Relaxed surfaces of Pt2SiGa3 (Pn-3m)

Miller indices refer to the conventional cell with roughly a = 5.9 Å. A slab's termination, or an adsorbate's site, needn't be the most stable one. Unless it was free, the lattice is the bulk crystal's, which may come from another functional.

A (111) slab (18 Ga, 12 Pt and 6 Si atoms), relaxed in r2SCAN:
36
Lattice="8.3138 0 0 4.1569 7.2 0 0 0 22.7052" pbc="T T F"
Ga 2.083 1.203 7.253
Ga 6.231 1.203 7.253
Ga 4.157 4.795 7.253
Si 8.314 4.8 7.36
Pt 8.314 2.411 7.971
Pt 6.245 5.995 7.971
Pt 10.383 5.995 7.971
Pt 4.157 2.4 8.161
Si 0 0 8.755
Ga 6.252 3.61 8.793
Ga 10.376 3.61 8.793
Ga 8.314 7.181 8.793
Ga 8.314 2.389 10.503
Ga 6.225 6.006 10.503
Ga 10.402 6.006 10.503
Si 4.157 2.4 10.629
Pt 0 0 11.353
Pt 4.157 0 11.353
Pt 2.078 3.6 11.353
Pt 6.235 3.6 11.353
Si 8.314 4.8 12.077
Ga 2.069 1.194 12.202
Ga 6.245 1.194 12.202
Ga 4.157 4.811 12.202
Ga 4.157 0.019 13.912
Ga 2.095 3.59 13.912
Ga 6.219 3.59 13.912
Si 0 0 13.95
Pt 8.314 4.8 14.545
Pt 2.088 1.205 14.735
Pt 6.226 1.205 14.735
Pt 4.157 4.789 14.735
Si 4.157 2.4 15.345
Ga 8.314 2.405 15.452
Ga 6.24 5.997 15.452
Ga 10.388 5.997 15.452

A (221) slab (36 Ga, 24 Pt and 12 Si atoms), relaxed in r2SCAN with the first 28 atoms held:
72
Lattice="8.3138 0 0 4.1569 12.4707 0 0 0 25.9775" pbc="T T F"
Ga 2.078 1.386 11.029
Ga 6.235 1.386 11.029
Ga 4.157 7.621 11.029
Si 8.314 7.621 11.029
Pt 4.157 2.771 11.519
Pt 8.314 2.771 11.519
Ga 2.078 4.157 12.009
Ga 6.235 4.157 12.009
Si 4.157 10.392 12.009
Ga 8.314 10.392 12.009
Pt 6.235 11.778 12.499
Pt 10.392 11.778 12.499
Si 4.157 0.693 12.989
Ga 8.314 0.693 12.989
Ga 6.235 6.928 12.989
Ga 10.392 6.928 12.989
Pt 4.157 8.314 13.479
Pt 8.314 8.314 13.479
Ga 4.157 3.464 13.969
Si 8.314 3.464 13.969
Ga 6.235 9.699 13.969
Ga 10.392 9.699 13.969
Pt 2.078 4.85 14.458
Pt 6.235 4.85 14.458
Ga 2.078 0 14.948
Ga 6.235 0 14.948
Si 4.157 6.235 14.948
Ga 8.314 6.235 14.948
Ga 2.099 2.856 7.322
Ga 6.207 2.854 7.32
Pt 8.309 4.119 7.776
Pt 4.152 4.286 7.837
Ga 2.042 5.695 7.998
Ga 6.262 5.691 8.004
Ga 4.153 11.782 8.178
Si 8.314 11.82 8.348
Pt 2.089 0.662 8.595
Pt 6.222 0.664 8.596
Ga 6.232 8.306 8.933
Ga 10.392 8.306 8.927
Si 8.311 2.018 9.071
Ga 4.155 2.068 9.069
Pt 8.312 9.651 9.535
Pt 4.155 9.68 9.615
Ga 6.247 11.033 10.046
Ga 10.379 11.035 10.047
Si 4.157 4.917 10.137
Ga 8.314 4.907 10.109
Pt 2.085 6.242 10.566
Pt 6.227 6.24 10.567
Pt 4.158 1.383 15.349
Pt 8.314 1.42 15.356
Ga 2.08 2.727 15.886
Ga 6.236 2.727 15.888
Ga 4.16 9.047 15.976
Si 8.316 9.036 15.986
Pt 6.264 10.437 16.459
Pt 10.368 10.435 16.459
Si 4.156 11.774 16.84
Ga 2.074 5.441 16.941
Ga 6.246 5.439 16.943
Ga 8.316 11.861 17.155
Pt 4.159 6.841 17.309
Pt 8.316 6.819 17.405
Ga 6.258 8.245 17.741
Ga 10.372 8.245 17.744
Si 4.161 1.962 17.842
Ga 8.318 1.674 17.991
Pt 2.046 3.268 18.292
Pt 6.271 3.267 18.294
Si 8.316 4.607 18.544
Ga 4.156 4.653 18.699

A (110) slab (18 Ga, 12 Pt and 6 Si atoms), relaxed in r2SCAN with the first 12 atoms held:
36
Lattice="5.8788 0 0 0 8.3138 0 0 0 24.6123" pbc="T T F"
Pt 0 0 11.267
Ga 1.47 2.078 11.267
Ga 4.409 2.078 11.267
Pt 0 4.157 11.267
Ga 1.47 6.235 11.267
Ga 4.409 6.235 11.267
Si 1.47 0 13.345
Ga 4.409 0 13.345
Pt 2.939 2.078 13.345
Ga 1.47 4.157 13.345
Si 4.409 4.157 13.345
Pt 2.939 6.235 13.345
Ga 1.453 2.039 7.084
Ga 4.426 2.118 7.084
Ga 4.426 6.196 7.084
Ga 1.453 6.275 7.084
Pt 5.784 0 7.248
Pt 0.095 4.157 7.248
Ga 1.48 0 9.193
Si 4.371 0 9.214
Pt 2.939 2.078 9.187
Si 1.508 4.157 9.214
Ga 4.399 4.157 9.193
Pt 2.939 6.235 9.187
Pt 5.862 0 15.441
Ga 1.471 2.059 15.423
Ga 4.407 2.098 15.423
Pt 0.017 4.157 15.441
Ga 4.407 6.216 15.423
Ga 1.471 6.255 15.423
Si 4.247 0 17.334
Si 1.632 4.157 17.334
Pt 2.939 2.078 17.474
Pt 2.939 6.235 17.474
Ga 1.454 0 17.561
Ga 4.425 4.157 17.561

A (211) slab (30 Ga, 20 Pt and 10 Si atoms), relaxed in r2SCAN:
60
Lattice="8.3138 0 0 0 10.1823 0 0 0 26.22" pbc="T T F"
Ga 6.229 9.534 7.238
Pt 6.46 7.085 7.317
Ga 2.087 9.082 7.495
Ga 4.182 7.606 8.246
Pt 0.047 0.1 8.358
Ga 4.153 2.551 8.358
Si 0.065 7.765 8.41
Si 8.298 2.527 8.53
Pt 4.128 10.17 8.482
Ga 2.053 6.011 9.049
Pt 2.059 3.516 9.447
Ga 6.206 5.832 9.418
Pt 6.24 3.361 9.522
Ga 6.231 0.835 9.624
Ga 2.086 0.951 9.624
Pt 4.108 6.732 10.642
Pt 0.018 6.768 10.646
Si 4.144 4.245 10.674
Ga 8.308 4.264 10.718
Ga 8.306 9.342 10.736
Si 4.121 9.292 10.781
Ga 6.217 7.589 11.792
Ga 2.069 7.655 11.834
Ga 6.21 2.522 11.917
Ga 2.071 2.594 11.864
Pt 2.042 0.024 12.006
Pt 6.225 10.117 12.006
Si 8.292 0.863 13.139
Pt 4.142 3.394 13.11
Pt 8.292 3.394 13.11
Ga 4.147 5.936 13.059
Si 8.292 5.925 13.081
Ga 4.147 0.852 13.16
Pt 2.042 6.764 14.214
Pt 6.225 6.854 14.214
Ga 6.21 4.266 14.303
Ga 2.071 4.194 14.356
Ga 2.069 9.316 14.386
Ga 6.217 9.382 14.428
Si 4.121 7.678 15.439
Si 4.144 2.543 15.546
Ga 8.308 2.524 15.502
Ga 8.306 7.628 15.484
Pt 0.018 0.02 15.574
Pt 4.108 0.056 15.578
Ga 2.086 5.837 16.596
Ga 6.231 5.953 16.596
Pt 6.24 3.427 16.698
Ga 6.206 0.956 16.802
Pt 2.059 3.272 16.773
Ga 2.053 0.777 17.171
Si 8.298 4.262 17.69
Pt 4.128 6.801 17.738
Si 0.065 9.205 17.81
Ga 4.153 4.237 17.862
Pt 0.047 6.688 17.862
Ga 4.182 9.365 17.974
Ga 2.087 7.888 18.725
Pt 6.46 9.885 18.903
Ga 6.229 7.436 18.982
